Relaxed structures from a DFT study of the ligand transfer F* + AlCl(CH3)2 → CH3* + AlFCl(CH3), which hands CH3 to a top Hf atom (originally bonded to 5 F and 1 O) on amorphous HfO2 with 6.7 F per nm²

They can include metastable forms and reference structures, such as a clean host or a free molecule. Learned potentials proposed many of the starting structures, and made any amorphous part.

A slab (AlC2ClF8H12Hf28O55), relaxed in r2SCAN+rVV10 with the first 49 atoms held:
107
Lattice="11.0452 0 0 -0.3012 10.8186 0 0 0 30" pbc="T T F"
H 3.936 6.808 6
O 4.147 7.473 6.655
H 0.503 1.544 7.021
H 2.618 3.776 7.005
O 1.034 0.885 7.479
O 1.971 3.436 7.627
H 6.892 8.544 7.691
O 1.544 9.102 7.87
O 9.528 8.735 8.066
Hf 3.057 7.979 8.209
H 4.377 10.627 8.22
O 2.018 6.307 8.3
O 4.565 9.685 8.312
O 6.901 8.257 8.61
Hf -0.088 9.996 8.559
O 10.165 4.413 8.75
Hf 2.333 1.742 8.914
O 4.261 1.958 8.916
Hf 1.026 4.792 8.981
H 6.879 6.044 8.958
O 9.872 0.572 9.287
O 6.962 5.309 9.578
O 7.571 2.533 9.751
Hf 8.725 8.243 9.782
O 1.72 0.124 9.932
Hf 5.617 9.168 10.042
O 1.548 3.061 10.13
Hf 8.717 4.309 10.109
O 3.958 7.954 10.117
Hf 5.618 2.347 10.356
O 9.403 6.454 10.389
O 10.53 9.066 10.431
O 5.564 0.263 10.567
Hf 8.797 1.012 10.78
O 7.66 9.826 10.836
O 0.983 5.385 10.872
O 5.046 4.194 10.951
O 6.887 7.56 10.973
O 9.74 2.813 11.216
Hf 6.206 5.764 11.69
O 1.466 8.172 11.661
Hf 0.733 10.249 11.7
Hf -0.152 6.857 11.828
Hf 0.517 3.438 11.92
O 7.726 4.499 11.956
O 4.279 2.079 12.061
O 6.846 1.814 12.203
Hf 3.387 7.977 12.179
O 5.192 9.052 12.168
O 9.986 0.188 12.249
O 1.016 1.503 12.361
O 4.183 6.153 12.355
O 10.279 5.031 12.603
O 2.82 10.203 12.618
Hf 5.123 0.31 12.688
Hf 7.372 8.715 12.738
Hf 4.022 3.981 12.778
O 9.401 8.125 12.781
O 2.039 4.152 13.182
O 6.876 6.838 13.377
Hf 7.406 3.181 13.594
O 5.777 4.38 13.61
O 6.634 10.444 13.552
O 0.438 9.888 13.708
O 0.376 6.844 13.909
Hf 10.782 1.072 13.994
O -0.019 3.147 14.244
O 2.935 8.085 14.221
O 8.849 1.792 14.275
O 3.791 2.853 14.528
Hf 10.263 5.123 14.587
O 4.389 0.246 14.716
Hf 10.122 8.598 14.739
Hf 2.219 10.088 14.743
O 8.275 4.742 14.779
O 7.891 8.686 14.887
O 1.581 1.165 15.074
O 6.5 1.927 15.106
Hf 1.913 3.357 15.131
Hf 7.906 0.197 15.173
Hf 7.478 6.626 15.25
O 9.593 10.516 15.319
Hf 1.851 6.857 15.396
O 3.277 5.255 15.462
O 9.472 6.818 15.598
F 5.419 7.153 15.589
O 0.805 5.036 15.838
O 0.869 8.582 15.844
Hf 4.723 1.851 15.924
F 5.265 3.784 16.67
F 2.949 9.983 16.74
F 2.854 2.733 16.848
Hf 4.586 5.701 16.846
F 6.856 10.761 16.925
F 6.744 5.811 17.007
F 3.073 7.196 17.067
H 5.604 8.516 17.481
Cl 4.793 1.11 18.369
Al 3.597 9.784 18.4
C 5.162 8.616 18.475
F 4.089 5.316 18.632
H 4.9 7.633 18.884
H 5.951 9.021 19.114
H 1.39 10.578 19.404
H 1.536 8.826 19.522
C 2.09 9.765 19.612
H 2.393 9.857 20.658

A slab (AlC2ClF8H12Hf28O55), relaxed in r2SCAN+rVV10 with the first 49 atoms held:
107
Lattice="11.0452 0 0 -0.3012 10.8186 0 0 0 30" pbc="T T F"
H 3.936 6.808 6
O 4.147 7.473 6.655
H 0.503 1.544 7.021
H 2.618 3.776 7.005
O 1.034 0.885 7.479
O 1.971 3.436 7.627
H 6.892 8.544 7.691
O 1.544 9.102 7.87
O 9.528 8.735 8.066
Hf 3.057 7.979 8.209
H 4.377 10.627 8.22
O 2.018 6.307 8.3
O 4.565 9.685 8.312
O 6.901 8.257 8.61
Hf -0.088 9.996 8.559
O 10.165 4.413 8.75
Hf 2.333 1.742 8.914
O 4.261 1.958 8.916
Hf 1.026 4.792 8.981
H 6.879 6.044 8.958
O 9.872 0.572 9.287
O 6.962 5.309 9.578
O 7.571 2.533 9.751
Hf 8.725 8.243 9.782
O 1.72 0.124 9.932
Hf 5.617 9.168 10.042
O 1.548 3.061 10.13
Hf 8.717 4.309 10.109
O 3.958 7.954 10.117
Hf 5.618 2.347 10.356
O 9.403 6.454 10.389
O 10.53 9.066 10.431
O 5.564 0.263 10.567
Hf 8.797 1.012 10.78
O 7.66 9.826 10.836
O 0.983 5.385 10.872
O 5.046 4.194 10.951
O 6.887 7.56 10.973
O 9.74 2.813 11.216
Hf 6.206 5.764 11.69
O 1.466 8.172 11.661
Hf 0.733 10.249 11.7
Hf -0.152 6.857 11.828
Hf 0.517 3.438 11.92
O 7.726 4.499 11.956
O 4.279 2.079 12.061
O 6.846 1.814 12.203
Hf 3.387 7.977 12.179
O 5.192 9.052 12.168
O 9.967 0.187 12.26
O 0.998 1.5 12.357
O 4.182 6.152 12.357
O 10.29 5.037 12.611
O 2.796 10.205 12.602
Hf 5.134 0.317 12.683
Hf 7.382 8.711 12.734
Hf 4.032 3.971 12.8
O 9.409 8.121 12.794
O 2.046 4.122 13.183
O 6.866 6.844 13.387
O 6.662 10.446 13.528
Hf 7.401 3.179 13.603
O 5.784 4.39 13.623
O 0.428 9.898 13.708
O 0.395 6.852 13.921
Hf 10.764 1.078 13.997
O 2.955 8.098 14.224
O 8.835 1.792 14.297
O -0.022 3.151 14.254
O 3.803 2.805 14.539
Hf 10.289 5.126 14.596
O 4.391 0.197 14.666
Hf 10.133 8.608 14.747
Hf 2.212 10.096 14.719
O 8.296 4.749 14.77
O 7.904 8.689 14.888
O 1.572 1.178 15.054
O 6.472 1.893 15.065
Hf 1.931 3.335 15.129
Hf 7.874 0.186 15.168
Hf 7.504 6.63 15.25
O 9.581 10.52 15.339
O 3.296 5.254 15.386
Hf 1.883 6.861 15.403
O 9.494 6.828 15.613
F 5.472 7.211 15.685
O 0.836 5.036 15.845
O 0.922 8.618 15.839
Hf 4.713 1.763 15.954
F 5.296 3.769 16.551
Hf 4.626 5.653 16.772
F 6.566 10.713 16.806
F 2.902 2.738 16.869
F 6.786 5.775 16.991
F 3.139 7.157 17.051
Cl 2.988 10.451 17.273
F 5.208 1.648 18.025
F 4.225 5.333 18.595
H 5.901 9.547 18.939
Al 4.423 0.532 19.168
H 2.541 2.201 19.572
C 5.302 9.938 19.764
C 3.09 1.489 20.192
H 4.733 9.107 20.191
H 5.993 10.28 20.539
H 2.364 0.812 20.649
H 3.551 2.057 21.006

A slab (AlC2ClF8H12Hf28O55), relaxed in r2SCAN+rVV10 with the first 49 atoms held:
107
Lattice="11.0452 0 0 -0.3012 10.8186 0 0 0 30" pbc="T T F"
H 3.936 6.808 6
O 4.147 7.473 6.655
H 0.503 1.544 7.021
H 2.618 3.776 7.005
O 1.034 0.885 7.479
O 1.971 3.436 7.627
H 6.892 8.544 7.691
O 1.544 9.102 7.87
O 9.528 8.735 8.066
Hf 3.057 7.979 8.209
H 4.377 10.627 8.22
O 2.018 6.307 8.3
O 4.565 9.685 8.312
O 6.901 8.257 8.61
Hf -0.088 9.996 8.559
O 10.165 4.413 8.75
Hf 2.333 1.742 8.914
O 4.261 1.958 8.916
Hf 1.026 4.792 8.981
H 6.879 6.044 8.958
O 9.872 0.572 9.287
O 6.962 5.309 9.578
O 7.571 2.533 9.751
Hf 8.725 8.243 9.782
O 1.72 0.124 9.932
Hf 5.617 9.168 10.042
O 1.548 3.061 10.13
Hf 8.717 4.309 10.109
O 3.958 7.954 10.117
Hf 5.618 2.347 10.356
O 9.403 6.454 10.389
O 10.53 9.066 10.431
O 5.564 0.263 10.567
Hf 8.797 1.012 10.78
O 7.66 9.826 10.836
O 0.983 5.385 10.872
O 5.046 4.194 10.951
O 6.887 7.56 10.973
O 9.74 2.813 11.216
Hf 6.206 5.764 11.69
O 1.466 8.172 11.661
Hf 0.733 10.249 11.7
Hf -0.152 6.857 11.828
Hf 0.517 3.438 11.92
O 7.726 4.499 11.956
O 4.279 2.079 12.061
O 6.846 1.814 12.203
Hf 3.387 7.977 12.179
O 5.192 9.052 12.168
O 9.961 0.182 12.254
O 0.987 1.5 12.351
O 4.191 6.139 12.374
Hf 5.164 0.312 12.647
O 10.293 5.046 12.602
O 2.784 10.204 12.575
Hf 7.397 8.7 12.735
O 9.409 8.123 12.813
Hf 4.055 3.939 12.853
O 2.068 4.074 13.181
O 6.868 6.83 13.388
O 6.728 10.463 13.485
Hf 7.421 3.174 13.603
O 5.788 4.36 13.689
O 0.425 9.909 13.726
O 0.399 6.864 13.919
Hf 10.749 1.068 13.992
O -0.051 3.161 14.22
O 2.969 8.106 14.225
O 8.823 1.768 14.309
O 4.497 0.097 14.556
Hf 10.292 5.147 14.587
O 3.77 2.686 14.695
Hf 2.245 10.114 14.735
O 8.312 4.741 14.754
Hf 10.145 8.62 14.769
O 7.87 8.684 14.91
O 6.486 1.892 15.039
O 1.512 1.211 15.051
Hf 1.884 3.308 15.11
Hf 7.838 0.183 15.162
Hf 7.498 6.61 15.245
O 3.304 5.207 15.326
Hf 1.901 6.859 15.394
O 9.547 10.514 15.355
O 9.486 6.833 15.614
F 5.49 7.165 15.742
O 0.833 5.047 15.825
O 0.949 8.617 15.851
Hf 4.783 1.529 15.979
F 2.981 10.8 16.564
F 6.482 0.013 16.661
F 5.146 3.588 16.671
Hf 4.631 5.543 16.735
F 6.771 5.579 16.897
F 3.165 7.085 17.027
F 2.401 2.982 17.141
H 0.176 1.105 18.095
H 1.119 10.685 18.152
Cl 4.546 1.518 18.606
F 4.242 5.315 18.571
C 1.053 0.76 18.658
Al 2.355 2.2 18.8
H 0.688 0.461 19.645
H 1.727 4.476 19.757
C 2.224 3.584 20.153
H 3.193 3.914 20.528
H 1.631 3.239 21.005

A slab (CF7H9Hf28O55), relaxed in r2SCAN+rVV10 with the first 49 atoms held:
100
Lattice="11.0452 0 0 -0.3012 10.8186 0 0 0 30" pbc="T T F"
H 3.936 6.808 6
O 4.147 7.473 6.655
H 0.503 1.544 7.021
H 2.618 3.776 7.005
O 1.034 0.885 7.479
O 1.971 3.436 7.627
H 6.892 8.544 7.691
O 1.544 9.102 7.87
O 9.528 8.735 8.066
Hf 3.057 7.979 8.209
H 4.377 10.627 8.22
O 2.018 6.307 8.3
O 4.565 9.685 8.312
O 6.901 8.257 8.61
Hf -0.088 9.996 8.559
O 10.165 4.413 8.75
Hf 2.333 1.742 8.914
O 4.261 1.958 8.916
Hf 1.026 4.792 8.981
H 6.879 6.044 8.958
O 9.872 0.572 9.287
O 6.962 5.309 9.578
O 7.571 2.533 9.751
Hf 8.725 8.243 9.782
O 1.72 0.124 9.932
Hf 5.617 9.168 10.042
O 1.548 3.061 10.13
Hf 8.717 4.309 10.109
O 3.958 7.954 10.117
Hf 5.618 2.347 10.356
O 9.403 6.454 10.389
O 10.53 9.066 10.431
O 5.564 0.263 10.567
Hf 8.797 1.012 10.78
O 7.66 9.826 10.836
O 0.983 5.385 10.872
O 5.046 4.194 10.951
O 6.887 7.56 10.973
O 9.74 2.813 11.216
Hf 6.206 5.764 11.69
O 1.466 8.172 11.661
Hf 0.733 10.249 11.7
Hf -0.152 6.857 11.828
Hf 0.517 3.438 11.92
O 7.726 4.499 11.956
O 4.279 2.079 12.061
O 6.846 1.814 12.203
Hf 3.387 7.977 12.179
O 5.192 9.052 12.168
O 9.942 0.186 12.271
O 0.973 1.496 12.354
O 4.181 6.144 12.36
O 10.299 5.04 12.611
O 2.766 10.194 12.584
Hf 5.162 0.323 12.651
Hf 7.389 8.705 12.744
Hf 4.037 3.96 12.816
O 9.403 8.116 12.821
O 2.05 4.092 13.187
O 6.85 6.84 13.394
O 6.704 10.459 13.515
Hf 7.39 3.179 13.609
O 5.776 4.396 13.66
O 0.41 9.893 13.731
O 0.401 6.853 13.933
Hf 10.735 1.062 14.001
O 2.975 8.084 14.23
O 8.799 1.779 14.343
O -0.041 3.143 14.256
O 3.798 2.723 14.54
O 4.446 0.107 14.552
Hf 10.302 5.131 14.596
O 8.316 4.737 14.743
Hf 10.126 8.613 14.774
Hf 2.223 10.104 14.757
O 7.864 8.671 14.92
O 1.536 1.173 15.031
O 6.404 1.904 14.976
Hf 1.919 3.303 15.131
Hf 7.788 0.228 15.186
Hf 7.493 6.602 15.246
O 3.307 5.153 15.373
Hf 1.917 6.848 15.404
O 9.516 10.516 15.362
O 9.485 6.821 15.625
O 0.849 5.023 15.849
F 5.529 7.17 15.843
Hf 4.632 1.599 15.911
O 0.958 8.608 15.863
F 3.356 0.015 16.645
F 6.443 0.17 16.732
Hf 4.667 5.474 16.747
F 5.222 3.493 16.808
F 2.869 2.632 16.869
F 6.801 5.51 16.893
F 3.201 7.07 17.014
H 3.068 4.886 18.921
C 4.096 5.259 18.852
H 4.742 4.544 19.371
H 4.124 6.214 19.385
